Relaxed structures from a DFT study of interstitial H at the coincidence interface of B20 CoSi(001) with Ti(0001)

They can include metastable forms and reference structures, such as a clean host or a free molecule. Learned potentials proposed many of the starting structures, and made any amorphous part.

A slab (Co72HSi72Ti60, net moment 19.5 μB), relaxed in r2SCAN with the first 39 atoms held:
205
Lattice="8.7644 0 0 -4.3822 13.1466 0 0 0 33.56" pbc="T T F"
Ti 4.428 11.947 12.849
Ti 0.111 4.222 12.916
Ti 4.551 6.603 12.919
Ti 4.497 1.356 13.08
Ti 0.084 9.249 13.068
Ti 2.911 4.484 13.382
Ti -1.334 6.698 13.352
Ti -2.708 9.281 13.414
Ti 7.466 1.507 13.534
Ti 1.796 1.921 13.504
Ti 6.134 4.07 13.548
Ti 3.014 9.566 13.54
Ti 1.827 7.018 13.574
Ti 1.752 12.111 13.559
Ti -1.797 12.254 13.624
Si -0.18 3.221 15.232
Si 4.22 3.202 15.201
Co 0.727 5.451 15.152
Co 5.112 5.558 15.16
Si 4.209 7.787 15.181
Co 0.829 9.996 15.248
Co 0.681 0.978 15.3
Co 5.21 1.097 15.277
Si -0.12 7.792 15.267
Co 5.079 10.062 15.31
Si 4.046 12.08 15.295
Si -0.081 12.095 15.434
Si 2.914 1.052 15.899
Si -1.48 5.448 15.858
Si 2.891 5.506 15.888
Si -1.456 9.915 15.897
Co 2.01 3.299 16.046
Co -2.36 7.752 16.024
Co 6.377 3.297 16.123
Co 2.012 7.764 16.122
Si 7.277 1.048 16.164
Si 2.903 9.891 16.159
Co -2.349 12.098 16.213
Co 1.991 12.1 16.318
H 5.924 3.91 5.522
Ti 0.003 0.381 6.548
Ti 5.679 0.463 6.542
Ti 4.495 2.996 6.537
Ti 1.316 3.054 6.504
Ti 0.105 5.605 6.523
Ti 5.708 5.623 6.495
Ti 4.446 8.265 6.529
Ti 1.32 8.377 6.526
Ti -3.076 11.028 6.545
Ti -0.002 10.9 6.57
Ti 2.972 0.598 6.834
Ti 7.308 3.296 6.783
Ti 3 5.875 6.849
Ti -1.394 8.468 6.848
Ti 2.964 11.104 6.866
Ti 7.272 1.22 8.636
Ti 2.905 3.81 8.608
Ti -1.469 6.415 8.596
Ti 2.918 9.066 8.65
Ti 1.27 1.522 8.732
Ti 1.253 6.809 8.709
Ti -3.11 9.441 8.716
Ti -1.483 11.74 8.7
Ti 5.627 4.153 8.785
Ti 1.242 12.065 8.758
Ti 4.542 1.549 9.045
Ti 0.184 4.178 8.99
Ti 4.611 6.822 8.983
Ti 0.176 9.471 9.045
Ti 4.536 12.074 9.043
Ti 2.845 5.689 10.819
Ti 7.201 3.007 10.937
Ti -1.577 8.258 10.896
Ti 2.746 10.907 10.913
Ti 2.796 0.408 11.015
Ti 6.247 0.415 11.139
Ti 1.842 3.097 11.071
Ti 6.262 5.616 11.089
Ti 0.205 6.15 11.118
Ti 1.832 8.332 11.125
Ti -2.557 10.917 11.135
Ti 0.16 0.89 11.163
Ti 4.489 3.486 11.23
Ti 4.475 8.742 11.165
Ti 0.088 11.41 11.269
Co 4.208 6.795 17.34
Co -0.154 2.401 17.425
Co 4.192 2.366 17.384
Si 0.703 4.635 17.39
Si 5.064 4.641 17.401
Co -0.188 6.769 17.355
Si 5.096 9.033 17.445
Si 0.698 0.237 17.53
Si 5.06 0.257 17.549
Si 0.688 9.016 17.477
Co -0.199 11.127 17.488
Co 4.214 11.191 17.508
Si 2.067 2.446 18.24
Si 2.067 6.809 18.227
Si 6.438 6.813 18.188
Si 6.437 2.445 18.282
Co -1.436 4.572 18.285
Co 2.941 4.585 18.274
Co -1.449 8.947 18.324
Co 2.948 8.951 18.348
Si -2.322 11.182 18.319
Co 2.942 0.196 18.366
Co 7.321 0.207 18.408
Si 2.07 11.191 18.373
Co 0.751 1.141 19.632
Co 5.109 1.138 19.64
Si 4.243 3.276 19.64
Co 0.738 5.498 19.564
Co 5.125 5.504 19.559
Si -0.134 7.624 19.634
Si 4.263 7.63 19.637
Co 0.734 9.861 19.634
Co 5.122 9.864 19.631
Si -0.128 3.276 19.65
Si -0.136 12.021 19.704
Si 4.26 12.028 19.71
Si -1.5 5.454 20.439
Si 2.885 5.455 20.438
Si 2.876 1.08 20.496
Si 7.259 1.083 20.508
Co 2.017 3.324 20.513
Co 6.389 3.32 20.516
Co -2.37 7.678 20.507
Co 2.008 7.678 20.508
Si -1.499 9.816 20.483
Si 2.886 9.816 20.498
Co -2.368 12.072 20.552
Co 2.007 12.074 20.566
Co -0.182 2.403 21.804
Co 4.195 2.404 21.805
Si 0.69 4.637 21.837
Si 5.07 4.637 21.837
Co -0.185 6.764 21.791
Co 4.199 6.764 21.788
Co -0.188 11.143 21.825
Co 4.197 11.147 21.826
Si 0.69 0.255 21.87
Si 5.066 0.255 21.874
Si 0.691 8.998 21.859
Si 5.076 8.999 21.858
Co 2.928 0.206 22.737
Co 7.312 0.206 22.737
Si 2.057 2.449 22.665
Si 6.439 2.45 22.667
Co -1.451 4.587 22.711
Co 2.931 4.587 22.712
Si 2.061 6.817 22.654
Si 6.443 6.817 22.654
Co -1.453 8.959 22.727
Co 2.929 8.958 22.728
Si -2.322 11.201 22.682
Si 2.061 11.2 22.686
Co 0.749 1.135 24.005
Co 5.13 1.135 24.005
Co 0.747 5.511 23.989
Co 5.129 5.511 23.989
Co 0.747 9.888 24.005
Co 5.13 9.889 24.004
Si -0.143 3.272 24.067
Si 4.239 3.273 24.067
Si -0.142 7.644 24.064
Si 4.241 7.644 24.064
Si -0.143 12.032 24.079
Si 4.241 12.032 24.079
Si 2.872 1.067 24.889
Si 7.255 1.067 24.89
Co 1.992 3.296 24.891
Co 6.374 3.296 24.891
Si -1.509 5.447 24.876
Si 2.873 5.447 24.876
Co -2.39 7.671 24.889
Co 1.992 7.672 24.889
Si -1.508 9.826 24.888
Si 2.875 9.825 24.888
Co -2.39 12.056 24.901
Co 1.992 12.056 24.901
Co -0.149 2.364 26.171
Co 4.233 2.364 26.171
Co -0.148 6.74 26.166
Co 4.234 6.741 26.166
Co -0.148 11.123 26.178
Co 4.234 11.123 26.177
Si 0.722 0.216 26.438
Si 5.104 0.216 26.438
Si 0.723 4.598 26.432
Si 5.105 4.598 26.431
Si 0.724 8.974 26.435
Si 5.106 8.975 26.434
Co 2.91 0.155 27.013
Co 7.292 0.155 27.013
Co -1.471 4.538 27.005
Co 2.911 4.538 27.005
Co -1.471 8.915 27.01
Co 2.912 8.915 27.01
Si 2.091 2.366 27.056
Si 6.473 2.366 27.056
Si 2.092 6.743 27.052
Si 6.474 6.743 27.051
Si -2.29 11.124 27.061
Si 2.092 11.124 27.061

A slab (Co72HSi72Ti60, net moment 21.7 μB), relaxed in r2SCAN with the first 39 atoms held:
205
Lattice="8.7644 0 0 -4.3822 13.1466 0 0 0 33.56" pbc="T T F"
Ti 4.428 11.947 12.849
Ti 0.111 4.222 12.916
Ti 4.551 6.603 12.919
Ti 4.497 1.356 13.08
Ti 0.084 9.249 13.068
Ti 2.911 4.484 13.382
Ti -1.334 6.698 13.352
Ti -2.708 9.281 13.414
Ti 7.466 1.507 13.534
Ti 1.796 1.921 13.504
Ti 6.134 4.07 13.548
Ti 3.014 9.566 13.54
Ti 1.827 7.018 13.574
Ti 1.752 12.111 13.559
Ti -1.797 12.254 13.624
Si -0.18 3.221 15.232
Si 4.22 3.202 15.201
Co 0.727 5.451 15.152
Co 5.112 5.558 15.16
Si 4.209 7.787 15.181
Co 0.829 9.996 15.248
Co 0.681 0.978 15.3
Co 5.21 1.097 15.277
Si -0.12 7.792 15.267
Co 5.079 10.062 15.31
Si 4.046 12.08 15.295
Si -0.081 12.095 15.434
Si 2.914 1.052 15.899
Si -1.48 5.448 15.858
Si 2.891 5.506 15.888
Si -1.456 9.915 15.897
Co 2.01 3.299 16.046
Co -2.36 7.752 16.024
Co 6.377 3.297 16.123
Co 2.012 7.764 16.122
Si 7.277 1.048 16.164
Si 2.903 9.891 16.159
Co -2.349 12.098 16.213
Co 1.991 12.1 16.318
Ti 5.705 0.488 6.544
Ti 1.332 3.1 6.51
Ti 0.041 5.628 6.519
Ti 5.707 5.729 6.498
Ti 4.402 8.273 6.533
Ti 1.311 8.389 6.522
Ti -3.072 11.029 6.547
Ti 0.015 0.372 6.56
Ti 4.418 2.981 6.55
Ti -0.003 10.909 6.576
Ti 7.378 3.211 6.828
Ti 2.993 5.842 6.839
Ti -1.398 8.486 6.843
Ti 2.994 0.574 6.851
Ti 2.964 11.114 6.875
Ti 2.921 3.809 8.639
Ti -1.469 6.443 8.615
Ti 7.283 1.189 8.664
Ti 1.272 1.522 8.724
Ti 5.651 4.148 8.718
Ti 1.257 6.805 8.695
Ti 2.905 9.072 8.66
Ti -3.12 9.432 8.714
Ti -1.492 11.724 8.711
Ti 1.23 12.062 8.758
Ti 4.553 1.542 9.047
Ti 0.187 4.185 8.987
Ti 4.595 6.811 8.979
Ti 0.17 9.468 9.049
Ti 4.543 12.067 9.054
Ti 2.836 5.694 10.827
Ti 7.205 3.01 10.926
Ti -1.581 8.262 10.908
Ti 2.744 10.91 10.913
Ti 2.8 0.409 11.007
Ti 6.251 0.415 11.148
Ti 1.845 3.098 11.076
Ti 6.257 5.614 11.081
Ti 0.2 6.149 11.118
Ti 1.826 8.333 11.125
Ti -2.557 10.915 11.14
Ti 0.167 0.892 11.17
Ti 4.497 3.49 11.218
Ti 4.471 8.74 11.164
Ti 0.088 11.41 11.273
Co 4.208 6.795 17.34
Co -0.155 2.401 17.425
Co 4.192 2.366 17.384
Si 0.703 4.635 17.39
Si 5.064 4.641 17.4
Co -0.188 6.769 17.355
Si 5.096 9.034 17.445
Si 0.698 0.237 17.53
Si 5.06 0.257 17.549
Si 0.688 9.017 17.477
Co -0.199 11.127 17.488
Co 4.213 11.191 17.508
Si 2.066 2.446 18.241
Si 2.067 6.809 18.227
Si 6.438 6.814 18.188
Si 6.437 2.444 18.282
Co -1.436 4.572 18.285
Co 2.941 4.585 18.273
Co -1.449 8.948 18.324
Co 2.948 8.952 18.348
Si -2.322 11.182 18.32
Co 2.942 0.196 18.367
Co 7.321 0.207 18.408
Si 2.07 11.191 18.374
Co 0.75 1.141 19.632
Co 5.108 1.137 19.641
Si 4.243 3.276 19.64
Co 0.737 5.498 19.564
Co 5.125 5.504 19.558
Si -0.134 7.625 19.633
Si 4.263 7.63 19.637
Co 0.734 9.861 19.634
Co 5.122 9.865 19.632
Si -0.129 3.275 19.651
Si -0.137 12.021 19.705
Si 4.26 12.028 19.711
Si -1.501 5.454 20.439
Si 2.885 5.455 20.438
Si 2.875 1.08 20.497
Si 7.257 1.083 20.509
Co 2.017 3.323 20.513
Co 6.388 3.32 20.518
Co -2.37 7.679 20.506
Co 2.008 7.678 20.507
Si -1.498 9.817 20.482
Si 2.886 9.816 20.498
Co -2.368 12.073 20.553
Co 2.006 12.074 20.567
Co -0.184 2.403 21.804
Co 4.193 2.403 21.807
Si 0.69 4.637 21.834
Si 5.068 4.636 21.835
Co -0.187 6.765 21.789
Co 4.199 6.765 21.786
Co -0.189 11.144 21.827
Co 4.197 11.147 21.827
Si 0.69 0.255 21.87
Si 5.065 0.255 21.876
Si 0.692 8.999 21.859
Si 5.076 8.999 21.859
Co 2.927 0.206 22.74
Co 7.311 0.205 22.736
Si 2.055 2.45 22.668
Si 6.438 2.451 22.672
Co -1.451 4.588 22.712
Co 2.93 4.585 22.712
Si 2.064 6.818 22.652
Si 6.443 6.82 22.653
Co -1.452 8.961 22.726
Co 2.931 8.959 22.73
Si -2.322 11.201 22.684
Si 2.06 11.201 22.689
Co 0.747 1.133 24.004
Co 5.129 1.135 24.01
Co 0.752 5.513 23.981
Co 5.132 5.511 23.98
Co 0.746 9.888 24.006
Co 5.129 9.888 24.006
Si -0.142 3.276 24.066
Si 4.238 3.272 24.07
Si -0.141 7.642 24.059
Si 4.242 7.64 24.067
Si -0.145 12.031 24.083
Si 4.239 12.032 24.08
Si 2.867 1.07 24.892
Si 7.254 1.067 24.886
Co 1.984 3.301 24.895
Co 6.378 3.305 24.893
Si -1.504 5.44 24.881
Si 2.87 5.444 24.883
Co -2.392 7.666 24.889
Co 1.995 7.671 24.887
Si -1.511 9.818 24.892
Si 2.874 9.825 24.89
Co -2.391 12.054 24.903
Co 1.989 12.058 24.907
Co -0.143 6.748 26.149
Co -0.149 2.36 26.162
Co 4.229 2.366 26.176
Co 4.242 6.73 26.172
Co -0.155 11.116 26.18
Co 4.231 11.124 26.178
Si 0.716 0.216 26.433
Si 5.097 0.216 26.441
Si 5.103 4.591 26.442
Si 0.719 8.966 26.44
Si 5.101 8.97 26.426
Si 0.697 4.591 26.503
Co 2.904 0.152 27.019
Co 7.284 0.158 27.021
Co -1.489 4.5 27.019
Co 2.904 4.54 27.012
Si 2.086 6.743 27.05
Co -1.479 8.889 27.018
Co 2.911 8.913 27.008
Si 2.088 2.369 27.055
Si 6.474 2.378 27.062
Si 6.497 6.693 27.052
Si -2.294 11.115 27.063
Si 2.089 11.121 27.064
H -1.238 4.779 28.448

A slab (Co72HSi72Ti60, net moment 20.5 μB), relaxed in r2SCAN with the first 39 atoms held:
205
Lattice="8.7644 0 0 -4.3822 13.1466 0 0 0 33.56" pbc="T T F"
Ti 4.428 11.947 12.849
Ti 0.111 4.222 12.916
Ti 4.551 6.603 12.919
Ti 4.497 1.356 13.08
Ti 0.084 9.249 13.068
Ti 2.911 4.484 13.382
Ti -1.334 6.698 13.352
Ti -2.708 9.281 13.414
Ti 7.466 1.507 13.534
Ti 1.796 1.921 13.504
Ti 6.134 4.07 13.548
Ti 3.014 9.566 13.54
Ti 1.827 7.018 13.574
Ti 1.752 12.111 13.559
Ti -1.797 12.254 13.624
Si -0.18 3.221 15.232
Si 4.22 3.202 15.201
Co 0.727 5.451 15.152
Co 5.112 5.558 15.16
Si 4.209 7.787 15.181
Co 0.829 9.996 15.248
Co 0.681 0.978 15.3
Co 5.21 1.097 15.277
Si -0.12 7.792 15.267
Co 5.079 10.062 15.31
Si 4.046 12.08 15.295
Si -0.081 12.095 15.434
Si 2.914 1.052 15.899
Si -1.48 5.448 15.858
Si 2.891 5.506 15.888
Si -1.456 9.915 15.897
Co 2.01 3.299 16.046
Co -2.36 7.752 16.024
Co 6.377 3.297 16.123
Co 2.012 7.764 16.122
Si 7.277 1.048 16.164
Si 2.903 9.891 16.159
Co -2.349 12.098 16.213
Co 1.991 12.1 16.318
Ti 5.705 0.49 6.544
Ti 4.419 2.983 6.55
Ti 1.333 3.102 6.51
Ti 0.041 5.63 6.518
Ti 5.709 5.731 6.498
Ti 4.403 8.275 6.532
Ti 1.311 8.392 6.521
Ti -3.071 11.031 6.546
Ti 0.016 0.374 6.559
Ti -0.003 10.911 6.574
Ti 2.995 0.576 6.848
Ti 7.379 3.212 6.825
Ti 2.995 5.843 6.835
Ti -1.397 8.486 6.84
Ti 2.965 11.115 6.871
Ti 2.921 3.812 8.639
Ti -1.468 6.446 8.614
Ti 7.283 1.191 8.663
Ti 1.274 1.521 8.723
Ti 5.653 4.149 8.717
Ti 1.261 6.805 8.694
Ti 2.906 9.075 8.659
Ti -3.118 9.432 8.712
Ti -1.491 11.726 8.71
Ti 1.232 12.061 8.757
Ti 4.552 1.543 9.046
Ti 0.186 4.185 8.986
Ti 4.595 6.811 8.978
Ti 0.17 9.468 9.047
Ti 4.543 12.067 9.053
Ti 2.836 5.694 10.828
Ti 7.204 3.011 10.928
Ti -1.582 8.262 10.908
Ti 2.744 10.91 10.914
Ti 2.799 0.409 11.008
Ti 6.251 0.415 11.147
Ti 1.845 3.099 11.075
Ti 6.258 5.615 11.08
Ti 0.2 6.151 11.116
Ti 1.826 8.334 11.124
Ti -2.557 10.915 11.139
Ti 0.167 0.893 11.168
Ti 4.497 3.491 11.217
Ti 4.471 8.741 11.163
Ti 0.087 11.411 11.272
Co 4.208 6.795 17.34
Co -0.154 2.401 17.425
Co 4.192 2.366 17.384
Si 0.703 4.635 17.39
Si 5.064 4.641 17.401
Co -0.188 6.769 17.355
Si 5.096 9.033 17.445
Si 0.698 0.237 17.53
Si 5.06 0.257 17.549
Si 0.688 9.016 17.477
Co -0.199 11.127 17.488
Co 4.214 11.191 17.508
Si 2.067 2.446 18.24
Si 2.067 6.808 18.227
Si 6.438 6.812 18.188
Si 6.437 2.445 18.282
Co -1.436 4.572 18.285
Co 2.941 4.585 18.274
Co -1.449 8.947 18.324
Co 2.947 8.951 18.348
Si -2.322 11.181 18.319
Co 2.942 0.196 18.367
Co 7.322 0.207 18.408
Si 2.07 11.191 18.373
Co 0.752 1.141 19.632
Co 5.11 1.137 19.64
Si 4.243 3.276 19.64
Co 0.737 5.497 19.565
Co 5.125 5.503 19.56
Si -0.135 7.624 19.634
Si 4.262 7.63 19.637
Co 0.734 9.861 19.634
Co 5.122 9.864 19.631
Si -0.129 3.276 19.651
Si -0.136 12.021 19.705
Si 4.261 12.028 19.71
Si -1.5 5.453 20.44
Si 2.883 5.454 20.439
Si 2.878 1.08 20.496
Si 7.259 1.083 20.508
Co 2.017 3.322 20.512
Co 6.389 3.319 20.517
Co -2.371 7.677 20.506
Co 2.007 7.677 20.507
Si -1.498 9.816 20.483
Si 2.886 9.816 20.497
Co -2.366 12.072 20.551
Co 2.007 12.073 20.565
Co -0.181 2.403 21.805
Co 4.201 2.403 21.806
Si 0.689 4.636 21.838
Si 5.067 4.636 21.835
Co -0.186 6.763 21.791
Co 4.199 6.766 21.786
Co -0.186 11.144 21.826
Co 4.199 11.146 21.825
Si 0.693 0.254 21.866
Si 5.068 0.254 21.876
Si 0.69 8.997 21.859
Si 5.076 8.999 21.857
Co 2.932 0.206 22.738
Co 7.314 0.201 22.73
Si 2.061 2.448 22.661
Si 6.44 2.449 22.67
Co -1.455 4.582 22.716
Co 2.928 4.586 22.711
Si 2.058 6.815 22.653
Si 6.442 6.817 22.651
Co -1.454 8.957 22.727
Co 2.926 8.957 22.726
Si -2.32 11.2 22.682
Si 2.061 11.198 22.686
Co 0.757 1.132 24
Co 5.143 1.134 24.014
Co 0.745 5.508 23.995
Co 5.126 5.51 23.986
Co 0.748 9.885 24.008
Co 5.132 9.886 24.004
Si -0.134 3.274 24.061
Si 4.244 3.267 24.063
Si -0.145 7.641 24.067
Si 4.24 7.646 24.056
Si -0.139 12.031 24.08
Si 4.246 12.029 24.075
Si 2.88 1.067 24.893
Si 7.277 1.056 24.87
Co 2.001 3.292 24.889
Co 6.383 3.302 24.926
Si -1.514 5.442 24.872
Si 2.869 5.449 24.871
Co -2.391 7.67 24.888
Co 1.986 7.669 24.892
Si -1.508 9.823 24.887
Si 2.876 9.821 24.888
Co -2.386 12.056 24.901
Co 1.997 12.056 24.905
Co -0.141 2.365 26.152
Co 4.247 2.369 26.18
Co -0.169 6.714 26.173
Co 4.227 6.753 26.16
Co -0.149 11.119 26.178
Co 4.232 11.123 26.175
Si 5.081 4.635 26.35
Si 0.727 0.218 26.436
Si 5.1 0.2 26.445
Si 0.726 4.589 26.435
Si 0.723 8.969 26.441
Si 5.108 8.98 26.437
Co 2.911 0.154 27.019
Co 7.296 0.156 27.013
Si 6.471 2.329 27.044
Co 2.914 4.539 27.004
Co -1.468 8.918 27.01
Co 2.91 8.914 27.013
Si 2.097 2.365 27.054
Co -1.484 4.543 27.084
Si 2.088 6.742 27.054
Si 6.452 6.763 27.06
Si -2.292 11.125 27.06
Si 2.091 11.123 27.061
H 6.616 3.516 28.211

A slab (Co72HSi72Ti60, net moment 19.8 μB), relaxed in r2SCAN with the first 39 atoms held:
205
Lattice="8.7644 0 0 -4.3822 13.1466 0 0 0 33.56" pbc="T T F"
Ti 4.428 11.947 12.849
Ti 0.111 4.222 12.916
Ti 4.551 6.603 12.919
Ti 4.497 1.356 13.08
Ti 0.084 9.249 13.068
Ti 2.911 4.484 13.382
Ti -1.334 6.698 13.352
Ti -2.708 9.281 13.414
Ti 7.466 1.507 13.534
Ti 1.796 1.921 13.504
Ti 6.134 4.07 13.548
Ti 3.014 9.566 13.54
Ti 1.827 7.018 13.574
Ti 1.752 12.111 13.559
Ti -1.797 12.254 13.624
Si -0.18 3.221 15.232
Si 4.22 3.202 15.201
Co 0.727 5.451 15.152
Co 5.112 5.558 15.16
Si 4.209 7.787 15.181
Co 0.829 9.996 15.248
Co 0.681 0.978 15.3
Co 5.21 1.097 15.277
Si -0.12 7.792 15.267
Co 5.079 10.062 15.31
Si 4.046 12.08 15.295
Si -0.081 12.095 15.434
Si 2.914 1.052 15.899
Si -1.48 5.448 15.858
Si 2.891 5.506 15.888
Si -1.456 9.915 15.897
Co 2.01 3.299 16.046
Co -2.36 7.752 16.024
Co 6.377 3.297 16.123
Co 2.012 7.764 16.122
Si 7.277 1.048 16.164
Si 2.903 9.891 16.159
Co -2.349 12.098 16.213
Co 1.991 12.1 16.318
Ti 5.705 0.489 6.543
Ti 1.335 3.102 6.51
Ti 0.041 5.63 6.518
Ti 5.71 5.732 6.499
Ti 4.402 8.275 6.531
Ti 1.311 8.392 6.52
Ti -3.071 11.031 6.543
Ti 0.016 0.374 6.559
Ti 4.419 2.984 6.551
Ti -0.003 10.911 6.573
Ti 2.996 0.575 6.844
Ti 7.38 3.211 6.823
Ti 2.995 5.842 6.833
Ti -1.397 8.486 6.838
Ti 2.966 11.114 6.869
Ti 2.923 3.813 8.64
Ti -1.466 6.447 8.615
Ti 7.284 1.191 8.663
Ti 1.276 1.521 8.722
Ti 5.656 4.147 8.717
Ti 1.262 6.804 8.693
Ti 2.907 9.075 8.659
Ti -3.118 9.432 8.711
Ti -1.491 11.727 8.707
Ti 1.232 12.06 8.757
Ti 4.552 1.541 9.044
Ti 0.186 4.184 8.985
Ti 4.595 6.81 8.977
Ti 0.169 9.467 9.046
Ti 4.543 12.066 9.052
Ti 2.836 5.694 10.829
Ti 7.205 3.01 10.929
Ti -1.582 8.262 10.909
Ti 2.744 10.911 10.914
Ti 2.8 0.409 11.008
Ti 6.25 0.415 11.146
Ti 1.845 3.098 11.074
Ti 6.257 5.614 11.079
Ti 0.199 6.15 11.114
Ti 1.825 8.334 11.123
Ti -2.557 10.915 11.138
Ti 0.167 0.892 11.167
Ti 4.496 3.49 11.216
Ti 4.47 8.741 11.162
Ti 0.088 11.411 11.271
Co 4.208 6.795 17.34
Co -0.154 2.401 17.425
Co 4.192 2.366 17.384
Si 0.703 4.635 17.39
Si 5.064 4.641 17.4
Co -0.188 6.769 17.355
Si 5.096 9.034 17.445
Si 0.698 0.237 17.53
Si 5.06 0.257 17.549
Si 0.688 9.017 17.477
Co -0.199 11.127 17.488
Co 4.214 11.191 17.508
Si 2.066 2.446 18.241
Si 2.068 6.809 18.227
Si 6.438 6.813 18.188
Si 6.437 2.445 18.282
Co -1.435 4.572 18.284
Co 2.941 4.585 18.274
Co -1.449 8.947 18.324
Co 2.948 8.952 18.348
Si -2.322 11.182 18.319
Co 2.942 0.196 18.367
Co 7.321 0.207 18.408
Si 2.069 11.191 18.374
Co 0.75 1.14 19.632
Co 5.109 1.137 19.641
Si 4.243 3.276 19.64
Co 0.738 5.498 19.563
Co 5.125 5.503 19.559
Si -0.134 7.625 19.634
Si 4.263 7.631 19.636
Co 0.734 9.861 19.635
Co 5.122 9.865 19.631
Si -0.129 3.275 19.651
Si -0.137 12.021 19.705
Si 4.26 12.029 19.711
Si -1.5 5.454 20.438
Si 2.885 5.455 20.438
Si 2.875 1.08 20.497
Si 7.258 1.082 20.509
Co 2.016 3.323 20.514
Co 6.39 3.319 20.516
Co -2.37 7.678 20.506
Co 2.009 7.679 20.507
Si -1.499 9.816 20.483
Si 2.887 9.817 20.497
Co -2.368 12.072 20.553
Co 2.007 12.075 20.567
Co -0.184 2.402 21.805
Co 4.193 2.404 21.805
Si 0.689 4.636 21.834
Si 5.07 4.637 21.834
Co -0.186 6.765 21.789
Co 4.198 6.766 21.786
Co -0.189 11.143 21.826
Co 4.197 11.148 21.828
Si 0.69 0.255 21.872
Si 5.065 0.255 21.874
Si 0.691 8.998 21.86
Si 5.077 9.001 21.858
Co 2.927 0.204 22.736
Co 7.312 0.207 22.74
Si 2.056 2.45 22.67
Si 6.437 2.451 22.669
Co -1.45 4.585 22.712
Co 2.93 4.588 22.712
Si 2.063 6.82 22.653
Si 6.445 6.818 22.652
Co -1.452 8.96 22.73
Co 2.93 8.96 22.727
Si -2.322 11.201 22.684
Si 2.061 11.2 22.688
Co 0.748 1.134 24.01
Co 5.129 1.134 24.005
Co 0.75 5.511 23.979
Co 5.134 5.513 23.981
Co 0.746 9.888 24.006
Co 5.13 9.889 24.005
Si -0.144 3.272 24.069
Si 4.24 3.277 24.067
Si -0.141 7.64 24.067
Si 4.243 7.642 24.057
Si -0.144 12.031 24.08
Si 4.239 12.032 24.083
Si 2.872 1.068 24.886
Si 7.25 1.07 24.892
Co 1.995 3.305 24.893
Co 6.367 3.301 24.895
Si -1.513 5.444 24.882
Si 2.879 5.441 24.881
Co -2.386 7.671 24.886
Co 1.989 7.667 24.889
Si -1.508 9.826 24.889
Si 2.873 9.818 24.892
Co -2.392 12.058 24.907
Co 1.991 12.054 24.904
Co 4.24 6.75 26.147
Co -0.153 2.366 26.176
Co 4.234 2.361 26.163
Co -0.14 6.73 26.172
Co -0.151 11.124 26.178
Co 4.229 11.116 26.18
Si 0.716 0.216 26.441
Si 5.099 0.216 26.434
Si 0.721 4.59 26.442
Si 0.72 8.971 26.427
Si 5.102 8.967 26.439
Si 5.08 4.591 26.503
Co 2.902 0.16 27.02
Co 7.287 0.153 27.019
Co -1.478 4.54 27.011
Co 2.893 4.502 27.019
Si 6.469 6.743 27.049
Co -1.471 8.913 27.008
Co 2.903 8.889 27.019
Si 2.092 2.379 27.062
Si 6.471 2.369 27.056
Si 2.113 6.694 27.052
Si -2.293 11.122 27.063
Si 2.089 11.114 27.063
H 3.141 4.793 28.447
